Relaxed structures from a DFT study of the reaction Si-N + NH3 → Si-NH2 + H-N of one molecule with one Si-N bond in amorphous SiOCN with 11% H (modelled as Si40O40N18C10H14)

They can include metastable forms, forms that only their symmetry keeps from distorting, and reference structures, such as a clean host or a free molecule. Many lattices were held, and may come from another functional. Learned potentials proposed many of the starting structures, and made any amorphous part.

A cell of the film with the gas or its products, at a minimum along the reaction's path (10 C, 17 H, 19 N, 40 O and 40 Si atoms), relaxed in r2SCAN+rVV10:
126
Lattice="11.2097 -0.1051 0.1623 -0.1026 11.5566 -0.0833 0.1609 -0.0828 11.475" pbc="T T T"
Si 4.226 4.366 0.13
H 6.262 1.756 0.155
Si 5.117 7.045 0.326
C 6.162 0.675 0.353
H 2.518 2.531 0.386
H 1.849 4.025 0.412
O 3.929 5.973 0.39
O 10.278 9.085 0.494
Si 3.458 9.287 0.507
Si 0.546 9.86 0.5
O 11.177 1.187 0.608
N 1.841 8.735 0.635
Si 8.204 7.217 0.656
N 2.618 3.474 0.795
C 6.69 6.169 0.803
Si 7.907 0.307 0.976
Si 4.391 0.564 0.983
O 4.544 8.288 1.186
H 10.788 3.879 1.326
O 3.777 10.652 1.339
O 8.743 1.676 1.36
H 1.685 8.124 1.438
H 2.446 3.387 1.796
Si 10.311 1.703 1.857
N 4.954 4.189 1.903
N 10.999 3.255 2.105
O 8.85 7.231 2.116
O 0.511 10.423 2.058
O 4.173 1.642 2.219
O 7.788 10.944 2.243
Si 6.162 5.329 2.329
N 7.646 4.665 2.917
Si 4.617 3.002 3.095
Si 8.718 6.008 3.16
N 10.518 0.774 3.27
O 10.137 5.336 3.346
O 5.808 6.489 3.475
Si 11.115 4.087 3.565
O 6.872 8.948 3.619
Si 10.892 10.731 3.551
Si 7.905 10.195 3.672
O 6.006 2.775 3.938
O 1.13 5.114 3.923
N 9.552 9.663 3.947
O 8.472 2.131 4.013
H 0.761 8.039 3.96
H 2.356 3.224 4.135
Si 7.485 3.413 4.08
Si 6.657 7.543 4.405
C 3.379 3.339 4.509
Si 9.91 1.662 4.582
O 10.841 2.992 4.741
C 8.399 6.922 4.659
O 0.58 10.968 4.801
C 0.269 7.763 4.904
Si 9.666 8.264 5.012
O 7.439 11.089 4.976
H 3.534 2.413 5.091
Si 0.612 5.962 5.287
N 7.908 4.1 5.582
H 0.748 8.391 5.672
O 5.834 7.861 5.761
Si 8.715 5.605 5.853
N 9.821 0.663 5.96
Si 3.207 4.598 5.986
O 4.149 5.945 5.991
N 10.386 5.3 6.248
Si 0.102 0.03 6.301
O 1.791 5.424 6.267
Si 8.216 0.235 6.37
O 9.144 8.704 6.509
O 7.426 1.624 6.704
Si 4.818 7.186 6.822
O 0.856 1.304 6.961
Si 7.788 3.184 7.024
O 3.373 3.552 7.234
O 7.982 6.165 7.155
O 0.049 10.447 7.379
O 4.072 8.427 7.582
O 8.222 10.842 7.598
H 3.36 11.386 7.661
Si 10.519 4.528 7.781
H 1.558 7.67 7.906
Si 8.587 9.274 7.917
N 9.217 3.422 7.973
O 0.587 3.711 8.025
N 6.582 3.918 8.003
O 5.517 6.39 8.027
Si 6.896 5.593 8.193
Si 0.645 2.121 8.372
O 7.149 8.752 8.543
N 3.146 10.916 8.534
Si 3.404 2.969 8.766
C 1.629 8.355 8.757
Si 3.27 9.219 8.791
Si 0.284 9.607 8.808
O 10.552 5.751 8.887
O 4.812 2.098 8.958
N 2.124 1.849 9.189
Si 6.167 2.904 9.33
C 9.785 8.73 9.256
H 3.975 5.178 9.409
N 10.449 1.599 9.549
O 7.533 1.962 9.496
Si 9.032 2.659 9.538
Si 9.523 6.759 9.629
C 7.737 6.199 9.651
H 1.502 7.752 9.668
Si 2.525 0.3 9.888
C 3.442 4.364 9.92
Si 6.987 7.855 9.889
H 2.42 4.747 10.053
O 5.464 7.592 10.313
C 0.793 10.819 10.272
O 3.769 9.404 10.368
N 5.967 3.877 10.736
H 6.29 0.143 10.821
Si 10.694 0.379 10.773
N 8.812 3.82 10.826
Si 7.369 4.874 10.944
Si 9.256 9.439 10.908
H 9.636 4.4 10.99
N 9.071 11.139 11.115
O 3.472 0.776 11.198
O 9.688 6.548 11.271
N 7.84 8.551 11.291

A cell of the film with the gas or its products, at a minimum along the reaction's path (10 C, 17 H, 19 N, 40 O and 40 Si atoms), relaxed in r2SCAN+rVV10:
126
Lattice="11.2097 -0.1051 0.1623 -0.1026 11.5566 -0.0833 0.1609 -0.0828 11.475" pbc="T T T"
Si 4.511 4.407 0.153
Si 5.199 7.125 0.202
C 6.066 0.592 0.252
O 10.295 9.122 0.446
Si 0.56 9.895 0.44
Si 3.445 9.297 0.512
O 11.063 1.273 0.561
Si 8.289 7.266 0.609
N 1.831 8.744 0.601
C 6.749 6.227 0.749
Si 7.811 0.23 0.857
Si 4.326 0.577 0.967
O 4.514 8.244 1.147
O 8.521 1.641 1.262
H 1.39 3.038 1.3
H 1.635 8.147 1.406
O 3.768 10.652 1.373
Si 10.075 1.757 1.751
H 9.476 3.879 1.83
N 4.93 4.288 1.905
N 10.362 3.403 1.983
O 0.545 10.491 1.978
O 8.954 7.248 2.056
O 7.752 10.88 2.133
O 4.155 1.718 2.192
H 2.382 3.982 2.248
N 1.617 3.302 2.262
Si 6.235 5.412 2.301
H 1.952 2.457 2.732
N 7.728 4.718 2.84
N 10.459 0.804 3.135
Si 4.621 3.053 3.119
Si 0.094 4.151 3.145
Si 8.86 6.037 3.123
O 10.278 5.386 3.389
Si 10.885 10.789 3.447
O 5.848 6.506 3.474
O 6.891 8.961 3.591
Si 7.924 10.21 3.595
O 6.069 2.831 3.83
O 1.229 5.148 3.876
H 0.82 8.059 3.909
N 9.577 9.691 3.86
O 8.514 2.185 3.979
Si 7.547 3.467 4.016
Si 6.717 7.564 4.393
Si 9.989 1.738 4.48
O 11.007 2.995 4.583
C 8.459 6.955 4.6
H 2.525 2.957 4.667
O 0.597 11.04 4.686
C 3.547 3.351 4.777
C 0.311 7.783 4.844
Si 9.725 8.3 4.938
O 7.478 11.139 4.881
Si 0.621 5.957 5.189
H 4.051 2.571 5.378
N 7.917 4.155 5.52
H 0.795 8.391 5.625
Si 8.758 5.64 5.796
O 5.91 7.877 5.76
N 9.865 0.732 5.865
O 4.12 6.071 6.041
Si 0.133 0.079 6.202
Si 3.216 4.716 6.183
N 10.406 5.312 6.19
Si 8.267 0.291 6.268
O 1.756 5.464 6.27
O 9.208 8.75 6.432
O 7.456 1.665 6.628
O 0.899 1.353 6.846
Si 4.878 7.265 6.844
Si 7.821 3.224 6.95
O 7.989 6.211 7.078
O 0.105 10.504 7.299
O 8.287 10.894 7.497
O 3.371 3.929 7.649
O 4.164 8.518 7.594
H 3.27 11.402 7.629
Si 10.559 4.559 7.717
H 1.612 7.732 7.831
Si 8.654 9.33 7.831
N 9.238 3.465 7.909
N 6.607 3.953 7.932
O 0.604 3.718 7.976
O 5.549 6.43 8.04
Si 6.933 5.63 8.137
Si 0.654 2.124 8.278
O 7.222 8.81 8.458
N 3.188 10.948 8.531
C 1.671 8.4 8.698
Si 0.323 9.655 8.733
O 10.61 5.785 8.818
Si 3.31 9.261 8.788
O 4.815 2.184 9.009
Si 3.366 2.992 9.006
N 2.11 1.803 9.094
C 9.839 8.767 9.179
Si 6.214 2.95 9.263
N 10.454 1.599 9.447
O 7.558 1.995 9.43
Si 9.066 2.686 9.462
C 7.802 6.251 9.576
Si 9.592 6.795 9.559
H 1.512 7.779 9.592
Si 7.081 7.923 9.808
Si 2.498 0.294 9.863
C 0.78 10.854 10.228
O 5.557 7.777 10.252
O 3.757 9.446 10.378
N 6.077 3.961 10.649
Si 10.678 0.42 10.71
H 6.103 -0.019 10.765
C 3.185 3.656 10.771
N 8.874 3.843 10.761
H 2.436 4.456 10.829
Si 9.307 9.472 10.827
Si 7.491 4.949 10.868
N 9.054 11.156 11.019
H 9.744 4.29 11.054
O 3.399 0.727 11.2
H 2.755 2.759 11.21
O 9.744 6.585 11.2
N 7.909 8.583 11.231
H 6.379 1.558 11.429
O 4.251 5.898 11.488

A cell of the film after the reaction (10 C, 17 H, 19 N, 40 O and 40 Si atoms), relaxed in r2SCAN+rVV10:
126
Lattice="11.2097 -0.1051 0.1623 -0.1026 11.5566 -0.0833 0.1609 -0.0828 11.475" pbc="T T T"
H 6.285 1.843 0.238
O 3.907 5.882 0.288
Si 5.069 6.99 0.309
C 6.219 0.755 0.408
O 0.048 1.249 0.446
N 2.863 3.432 0.389
O 10.261 9.069 0.527
Si 3.456 9.272 0.5
Si 0.527 9.858 0.515
Si 8.131 7.189 0.677
N 1.832 8.754 0.651
C 6.614 6.121 0.83
Si 7.967 0.369 1.04
Si 4.428 0.552 0.978
H 3.125 2.857 1.177
H 0.65 3.608 1.183
O 4.455 8.186 1.194
O 3.889 10.607 1.335
O 8.881 1.706 1.393
H 1.686 8.15 1.462
Si 10.467 1.704 1.883
N 0.139 3.253 1.991
H 3.969 4.799 2.104
O 0.507 10.419 2.078
O 8.734 7.229 2.151
O 4.211 1.618 2.254
N 4.834 4.318 2.345
O 7.822 10.992 2.296
Si 6.139 5.392 2.442
N 7.576 4.654 2.981
O 10.087 5.208 3.123
Si 8.714 5.971 3.165
N 10.545 0.77 3.312
Si 4.58 2.896 3.277
Si 11.172 4.099 3.521
O 5.833 6.615 3.494
H 2.507 3.792 3.627
Si 10.913 10.732 3.584
O 6.91 8.994 3.689
Si 7.941 10.234 3.717
O 8.468 2.117 4.019
O 6.005 2.674 4.034
O 1.041 5.251 3.956
N 9.575 9.669 3.99
Si 7.467 3.38 4.125
H 0.829 8.096 4.134
C 3.17 3.381 4.392
Si 6.711 7.586 4.456
Si 9.916 1.681 4.594
O 10.79 3.05 4.72
C 8.452 6.901 4.675
H 2.647 2.503 4.799
O 0.598 10.96 4.838
C 0.277 7.798 5.037
O 7.454 11.111 5.017
Si 9.678 8.272 5.057
Si 0.588 5.988 5.375
N 7.927 4.087 5.604
O 5.851 7.836 5.803
H 0.696 8.41 5.849
Si 3.158 4.546 5.913
Si 8.71 5.599 5.888
N 9.827 0.682 5.982
O 4.146 5.874 5.966
Si 0.089 0.013 6.327
N 10.366 5.303 6.312
O 1.781 5.392 6.308
Si 8.229 0.248 6.408
O 9.085 8.703 6.531
O 7.421 1.625 6.73
Si 4.786 7.145 6.803
O 0.834 1.273 7.013
Si 7.777 3.183 7.042
O 3.355 3.339 7.002
O 7.938 6.173 7.161
O 4.002 8.374 7.549
O 11.219 10.31 7.556
O 8.234 10.855 7.638
H 3.294 11.33 7.626
Si 10.486 4.515 7.837
H 1.508 7.612 7.948
N 9.169 3.432 8.035
O 0.549 3.675 8.032
N 6.531 3.92 7.957
O 5.472 6.378 8.033
Si 8.563 9.275 7.951
Si 6.856 5.59 8.194
Si 0.588 2.094 8.415
N 3.117 10.876 8.515
Si 3.311 2.931 8.579
O 7.115 8.766 8.565
H 3.669 5.32 8.817
C 1.59 8.319 8.779
Si 3.234 9.178 8.78
Si 0.251 9.581 8.83
O 4.72 2.118 8.911
O 10.532 5.727 8.949
N 2.095 1.827 9.198
Si 6.088 2.903 9.261
C 9.75 8.712 9.293
C 3.211 4.542 9.429
O 7.441 1.965 9.469
N 10.394 1.603 9.603
Si 8.953 2.648 9.585
H 2.168 4.808 9.625
C 7.691 6.185 9.665
Si 9.486 6.725 9.681
H 1.468 7.74 9.707
Si 2.529 0.264 9.889
Si 6.96 7.855 9.9
O 5.439 7.571 10.319
C 0.773 10.795 10.27
O 3.752 9.36 10.354
N 5.795 3.941 10.608
Si 10.688 0.362 10.802
H 6.392 0.253 10.863
N 8.634 3.758 10.889
Si 7.242 4.866 10.941
Si 4.094 4.36 10.999
Si 9.228 9.425 10.952
O 3.521 0.646 11.17
H 2.458 2.769 11.246
N 9.073 11.133 11.168
H 9.447 4.178 11.343
O 9.622 6.522 11.32
N 7.798 8.538 11.316

A cell of the film with the gas or its products, at a minimum along the reaction's path (10 C, 17 H, 19 N, 40 O and 40 Si atoms), relaxed in r2SCAN+rVV10:
126
Lattice="11.8071 -0.0246 -0.1788 -0.0242 11.4162 0.0065 -0.1796 0.0069 11.4107" pbc="T T T"
O 5.862 7.775 -0.086
Si 10.014 10.145 -0.122
C 2.159 3.492 -0.014
Si 5.185 6.256 -0.041
C 0.701 0.8 0.073
Si 8.993 7.563 0.23
Si 7.625 4.827 0.35
C 3.267 6.645 0.276
Si 10.726 3.967 0.366
H 3.798 10.655 0.524
N 1.494 9.361 0.619
C 4.242 9.663 0.604
O 4.326 1.86 1.061
Si 1.193 2.364 1.082
Si 2.546 5.116 1.14
N 6.091 5.242 1.125
Si 2.924 8.445 1.067
C 9.166 4.372 1.299
H 5.093 9.707 1.295
O 11.665 3.128 1.44
N 10.81 10.015 1.4
Si 0.652 10.68 1.377
H 9.05 3.433 1.856
O 3.839 4.564 1.895
N 9.178 7.668 1.928
H 9.354 5.171 2.031
O 2.137 2.221 2.413
H 0.347 5.318 2.44
H 8.337 7.785 2.489
Si 10.45 8.71 2.469
Si 3.758 1.94 2.589
Si 5.327 4.404 2.611
C 1.404 5.521 2.615
O 2.731 8.073 2.65
O 0.027 7.935 2.888
O 1.223 11.065 2.859
H 7.631 4.506 3.044
N 6.841 3.924 3.316
Si 1.444 7.253 3.25
O 3.728 0.507 3.372
O 4.636 3.004 3.403
H 1.719 4.794 3.379
H 4.452 6.62 3.508
H 8.783 1.85 3.585
N 4.951 5.811 3.896
O 9.872 9.191 3.916
Si 2.323 0.035 4.069
H 9.608 3.281 4.192
H 5.799 6.147 4.366
C 8.924 2.472 4.482
H 4.359 5.44 4.649
H 1.399 2.183 4.721
Si 7.277 3.247 4.836
O 2.556 10.036 4.848
O 10.476 0.162 4.897
O 1.649 7.498 4.859
Si 10.446 9.992 5.189
C 1.686 1.296 5.305
H 0.725 0.87 5.609
O 6.253 2.258 5.647
H 8.796 7.617 5.629
Si 1.625 8.956 5.597
Si 9.74 1.394 5.688
O 0.116 9.503 5.68
O 7.458 4.527 5.823
H 0.672 6.312 6.08
N 8.047 7.141 6.122
O 10.894 2.154 6.546
O 9.477 9.697 6.455
O 9.9 5.03 6.567
O 8.621 0.71 6.665
Si 8.352 5.53 6.685
Si 2.434 1.981 6.906
N 0.707 5.698 6.884
N 6.809 9.813 6.905
O 4.018 1.707 6.986
O 2.371 3.616 6.961
Si 5.594 2.02 7.113
O 5.565 7.383 7.067
Si 7.026 8.103 7.117
O 2.106 8.728 7.097
O 3.544 5.951 7.189
Si 8.339 10.619 7.185
Si 2.179 5.124 7.524
Si 11.158 5.168 7.591
O 4.045 10.392 7.751
O 6.128 0.69 7.876
Si 11.635 2.138 7.988
Si 5.639 10.567 8.024
O 5.962 3.279 8.059
O 7.897 5.395 8.234
Si 4.572 6.75 8.206
N 1.409 1.45 8.262
Si 2.865 9.415 8.34
N -0.05 3.792 8.676
O 10.626 6.256 8.704
N 7.562 7.938 8.762
O 8.483 10.513 8.797
O 10.763 1.146 8.936
N 2.071 5.35 9.245
C 3.681 8.048 9.236
Si 7.282 6.385 9.379
N 1.746 10.254 9.384
Si 5.808 3.961 9.519
C 5.491 5.776 9.53
Si 7.604 9.408 9.637
N 5.949 9.948 9.619
Si 1.694 0.532 9.761
Si 2.403 6.887 9.996
N 0.838 7.622 10.013
Si 0.967 4.289 10.055
O 3.149 1.071 10.248
O 4.566 3.233 10.228
Si 11.275 6.601 10.154
O 11.014 9.83 10.165
Si 0.731 9.273 10.407
O 7.102 3.777 10.533
Si 4.841 8.947 10.501
Si 10.629 1.257 10.552
O 10.145 2.79 10.742
N 11.603 5.096 10.917
N 7.971 6.278 10.94
O 9.452 0.295 11.092
Si 3.499 2.433 11.08
N 8.44 9.17 11.095
O 10.371 7.415 11.193

A cell of the film with the gas or its products, at a minimum along the reaction's path (10 C, 17 H, 19 N, 40 O and 40 Si atoms), relaxed in r2SCAN+rVV10:
126
Lattice="11.8071 -0.0246 -0.1788 -0.0242 11.4162 0.0065 -0.1796 0.0069 11.4107" pbc="T T T"
Si 5.185 6.197 -0.066
O 5.863 7.714 -0.061
Si 10.019 10.121 -0.114
C 0.715 0.788 0.034
C 2.227 3.476 0.033
Si 7.682 4.759 0.319
C 3.301 6.57 0.333
Si 8.996 7.546 0.283
Si 10.756 3.923 0.444
H 3.794 10.59 0.515
N 1.513 9.336 0.626
C 4.25 9.607 0.619
O 4.011 1.291 0.746
N 6.078 5.085 1.025
Si 1.255 2.326 1.085
Si 2.931 8.409 1.108
Si 2.621 5.103 1.308
H 5.105 9.683 1.302
C 9.162 4.312 1.354
N 10.821 10.006 1.402
Si 0.662 10.658 1.359
O 11.731 3.075 1.484
H 9.02 3.366 1.893
N 9.168 7.674 1.971
H 9.275 5.104 2.107
Si 3.842 1.649 2.313
H 0.301 5.41 2.35
O 2.285 2.203 2.379
Si 5.379 4.24 2.393
O 3.843 4.766 2.366
Si 10.432 8.724 2.497
O 5.115 2.618 2.555
C 1.342 5.531 2.643
H 8.33 7.713 2.561
H 5.956 7.842 2.6
O 2.697 8.08 2.683
O 1.253 11.082 2.823
O 0.007 7.953 2.914
Si 1.418 7.264 3.291
O 3.781 0.425 3.369
H 1.535 4.796 3.435
N 6.363 7.853 3.538
H 8.389 1.762 3.593
N 6.387 4.43 3.738
H 6.406 8.838 3.807
H 6.772 5.366 3.867
O 9.854 9.256 3.922
H 9.286 3.219 4.011
Si 2.324 0.038 4.057
H 5.655 7.442 4.152
C 8.603 2.46 4.417
H 1.636 2.293 4.559
O 10.343 0.252 4.871
Si 7.053 3.363 4.939
O 1.571 7.54 4.896
O 2.544 10.066 4.883
C 1.668 1.387 5.179
H 8.172 7.298 5.23
Si 10.408 10.077 5.189
H 0.613 1.124 5.324
Si 1.577 9.002 5.618
Si 9.537 1.451 5.652
O 6.012 2.324 5.658
O 0.107 9.656 5.664
O 7.517 4.435 6.035
H 0.711 6.326 6.146
N 8.079 7.106 6.226
O 10.67 2.234 6.535
O 9.49 9.769 6.483
O 9.945 5.022 6.61
O 8.47 0.723 6.654
Si 8.408 5.513 6.787
Si 2.316 1.933 6.859
N 0.738 5.67 6.918
N 6.799 9.777 6.918
O 3.88 1.565 6.986
O 2.365 3.558 7.04
Si 5.431 1.965 7.136
O 5.523 7.423 7.119
O 2.042 8.708 7.115
O 3.554 5.899 7.232
Si 7.019 8.07 7.156
Si 8.305 10.622 7.197
Si 2.194 5.08 7.559
Si 11.194 5.153 7.632
O 4.033 10.294 7.746
O 6.041 0.65 7.865
Si 11.492 2.125 7.938
Si 5.613 10.51 8.028
N 1.199 1.319 8.086
O 5.794 3.211 8.105
Si 4.566 6.713 8.23
O 7.984 5.376 8.339
Si 2.845 9.348 8.352
N -0.048 3.748 8.706
O 10.658 6.231 8.751
N 7.561 7.907 8.795
O 8.447 10.511 8.813
O 10.646 1.161 8.937
N 2.078 5.302 9.285
C 3.658 7.991 9.278
Si 7.293 6.362 9.428
N 1.739 10.213 9.383
C 5.5 5.725 9.54
Si 1.609 0.504 9.612
Si 5.813 3.904 9.559
N 5.932 9.903 9.634
Si 7.598 9.388 9.655
O 3.061 1.221 9.815
Si 0.974 4.253 10.1
Si 2.404 6.825 10.055
N 0.851 7.574 10.077
Si 11.282 6.561 10.211
O 11.02 9.795 10.173
Si 0.739 9.235 10.424
O 4.695 3.163 10.457
O 7.187 3.741 10.473
Si 4.836 8.892 10.518
Si 10.613 1.245 10.559
O 10.141 2.768 10.814
Si 3.442 2.322 10.936
N 11.608 5.049 10.966
N 7.969 6.259 10.997
O 9.452 0.268 11.107
N 8.444 9.144 11.108
O 10.371 7.381 11.236

A cell of the film with the gas or its products, at a minimum along the reaction's path (10 C, 17 H, 19 N, 40 O and 40 Si atoms), relaxed in r2SCAN+rVV10:
126
Lattice="11.8071 -0.0246 -0.1788 -0.0242 11.4162 0.0065 -0.1796 0.0069 11.4107" pbc="T T T"
C 0.695 0.839 0.043
C 2.241 3.546 0.093
Si 7.775 4.901 0.172
Si 9.047 7.608 0.152
C 3.377 6.662 0.327
Si 10.746 4.007 0.363
N 1.532 9.41 0.624
C 4.281 9.711 0.624
H 3.827 10.7 0.573
N 6.292 5.429 0.865
Si 1.168 2.377 1.058
Si 2.964 8.495 1.108
O 4.336 1.935 1.241
C 9.181 4.428 1.261
Si 2.744 5.134 1.28
H 5.138 9.743 1.307
O 11.665 3.16 1.436
N 10.803 10.02 1.36
Si 0.637 10.683 1.391
H 9.007 3.491 1.805
H 6.154 5.333 1.86
N 9.151 7.701 1.861
H 9.304 5.227 2.004
O 4.049 4.609 2.126
O 1.998 2.059 2.41
H 0.484 5.285 2.386
H 8.286 7.837 2.38
Si 10.44 8.711 2.429
H 6.618 3.155 2.551
Si 3.576 1.778 2.674
C 1.508 5.536 2.661
O 2.686 8.155 2.674
O -0.002 7.901 2.869
O 1.11 10.985 2.929
O 3.63 0.289 3.301
Si 1.443 7.279 3.264
N 6.448 3.75 3.361
H 8.803 1.798 3.531
Si 4.782 4.184 3.525
H 1.762 4.846 3.48
O 4.01 2.782 3.858
O 9.866 9.226 3.87
H 9.594 3.284 4.049
Si 2.22 11.35 4.117
C 8.923 2.483 4.385
H 1.334 2.115 4.732
N 4.723 5.401 4.665
Si 7.291 3.262 4.794
O 10.488 0.198 4.875
O 1.586 7.483 4.887
O 2.511 9.98 4.925
H 3.903 5.747 5.145
H 5.561 5.69 5.157
Si 10.421 10.019 5.159
C 1.67 1.256 5.33
H 8.536 7.637 5.266
O 7.567 4.622 5.618
H 0.734 0.812 5.683
Si 9.764 1.448 5.651
O 6.334 2.308 5.717
Si 1.562 8.916 5.662
O 0.064 9.492 5.713
H 0.703 6.296 6.096
N 8.053 7.229 6.06
O 9.428 9.761 6.403
O 10.918 2.209 6.526
O 8.628 0.793 6.627
O 9.941 5.093 6.566
Si 8.395 5.617 6.566
O 4.029 1.708 6.94
Si 2.449 2.001 6.897
N 0.735 5.723 6.93
N 6.787 9.902 6.852
O 2.404 3.64 6.978
O 5.534 7.487 7.037
Si 7.012 8.185 7.037
Si 5.585 2.068 7.128
Si 8.319 10.701 7.138
O 3.528 6.019 7.232
O 2.052 8.717 7.164
Si 2.2 5.141 7.566
Si 11.179 5.207 7.623
O 4.035 10.417 7.727
O 6.124 0.753 7.905
Si 11.661 2.184 7.982
Si 5.629 10.625 7.993
O 5.86 3.352 8.06
O 7.856 5.462 8.08
Si 4.587 6.826 8.196
N 1.442 1.491 8.284
Si 2.868 9.444 8.351
N -0.007 3.826 8.711
O 10.655 6.296 8.736
N 7.567 8.012 8.669
O 8.479 10.587 8.747
O 10.758 1.197 8.904
N 2.128 5.367 9.293
Si 7.329 6.449 9.262
C 3.703 8.099 9.263
N 1.791 10.308 9.407
Si 5.817 4.02 9.527
C 5.531 5.844 9.49
Si 7.614 9.463 9.574
N 5.962 10.022 9.584
Si 1.73 0.585 9.793
Si 2.459 6.908 10.047
N 0.899 7.648 10.045
Si 1.025 4.325 10.113
O 11.058 9.863 10.133
Si 11.326 6.638 10.179
O 3.175 1.134 10.345
O 4.681 3.26 10.385
O 7.21 3.83 10.396
Si 0.776 9.31 10.414
Si 10.63 1.297 10.52
Si 4.865 9.043 10.486
O 10.152 2.83 10.739
N 8.151 6.315 10.749
N 8.477 9.2 11.01
O 9.463 0.323 11.057
N -0.168 5.153 11.12
Si 3.563 2.478 11.197
O 10.457 7.482 11.226
O 5.775 7.902 11.249
Si 9.86 10.181 11.237
Si 5.092 6.395 11.278

A cell of the film after the reaction (10 C, 17 H, 19 N, 40 O and 40 Si atoms), relaxed in r2SCAN+rVV10:
126
Lattice="11.8071 -0.0246 -0.1788 -0.0242 11.4162 0.0065 -0.1796 0.0069 11.4107" pbc="T T T"
C 0.696 0.84 0.044
C 2.239 3.547 0.092
Si 7.775 4.903 0.174
Si 9.047 7.608 0.151
C 3.377 6.663 0.325
Si 10.745 4.009 0.364
N 1.533 9.41 0.623
C 4.281 9.711 0.621
H 3.828 10.701 0.571
N 6.293 5.434 0.868
Si 1.167 2.378 1.059
Si 2.965 8.495 1.106
O 4.333 1.935 1.243
C 9.18 4.427 1.263
Si 2.744 5.133 1.276
H 5.139 9.743 1.304
O 11.664 3.162 1.436
N 10.804 10.02 1.36
Si 0.638 10.683 1.391
H 9.007 3.486 1.8
H 6.154 5.341 1.863
N 9.152 7.699 1.86
H 9.303 5.221 2.011
O 4.052 4.606 2.118
O 1.996 2.061 2.413
H 0.488 5.28 2.389
H 8.289 7.829 2.383
Si 10.441 8.709 2.427
H 6.617 3.156 2.552
Si 3.574 1.783 2.677
C 1.512 5.535 2.661
O 2.687 8.157 2.673
O -0.001 7.898 2.864
O 1.112 10.984 2.929
O 3.63 0.294 3.304
Si 1.445 7.279 3.262
N 6.447 3.751 3.362
H 8.804 1.806 3.528
Si 4.781 4.188 3.521
H 1.77 4.847 3.48
O 4.008 2.788 3.86
O 9.87 9.222 3.87
H 9.591 3.291 4.057
Si 2.221 11.35 4.119
C 8.921 2.486 4.386
H 1.317 2.108 4.74
N 4.718 5.413 4.653
Si 7.287 3.262 4.795
O 10.485 0.198 4.871
O 1.586 7.484 4.885
O 2.513 9.98 4.925
H 3.892 5.757 5.125
H 5.55 5.703 5.155
Si 10.423 10.02 5.157
C 1.667 1.252 5.334
H 8.581 7.654 5.302
Si 9.763 1.448 5.65
O 7.561 4.62 5.624
H 0.74 0.795 5.695
O 6.327 2.308 5.716
Si 1.563 8.916 5.662
O 0.065 9.496 5.715
H 0.703 6.293 6.093
N 8.054 7.227 6.056
O 9.428 9.759 6.4
O 10.916 2.206 6.527
O 8.626 0.79 6.623
O 9.94 5.094 6.564
Si 8.393 5.616 6.566
O 4.027 1.706 6.947
Si 2.447 2 6.899
N 0.736 5.721 6.928
N 6.787 9.898 6.851
O 2.402 3.639 6.977
O 5.538 7.478 7.035
Si 7.013 8.182 7.036
Si 5.584 2.066 7.129
Si 8.318 10.699 7.137
O 3.529 6.016 7.231
O 2.052 8.717 7.163
Si 2.2 5.141 7.565
Si 11.179 5.207 7.622
O 4.036 10.416 7.725
O 6.125 0.75 7.901
Si 11.66 2.183 7.982
Si 5.63 10.623 7.991
O 5.861 3.348 8.064
O 7.855 5.459 8.081
Si 4.588 6.823 8.195
N 1.44 1.491 8.285
Si 2.869 9.444 8.35
N -0.008 3.827 8.71
O 10.655 6.297 8.734
N 7.567 8.011 8.67
O 8.48 10.587 8.746
O 10.758 1.197 8.905
N 2.126 5.366 9.292
Si 7.329 6.448 9.263
C 3.705 8.098 9.261
N 1.792 10.308 9.407
Si 5.818 4.019 9.529
C 5.532 5.843 9.491
Si 7.615 9.463 9.573
N 5.963 10.022 9.582
Si 1.73 0.585 9.794
Si 2.46 6.909 10.045
N 0.9 7.649 10.043
Si 1.024 4.325 10.112
O 11.059 9.865 10.133
Si 11.326 6.639 10.177
O 3.175 1.136 10.344
O 4.68 3.263 10.389
O 7.208 3.829 10.401
Si 0.777 9.311 10.413
Si 10.63 1.297 10.521
Si 4.866 9.043 10.484
O 10.152 2.831 10.74
N 8.152 6.315 10.749
N 8.477 9.2 11.01
O 9.463 0.323 11.059
N -0.169 5.154 11.119
Si 3.561 2.479 11.198
O 10.457 7.485 11.224
O 5.776 7.902 11.248
Si 9.86 10.181 11.237
Si 5.092 6.396 11.278
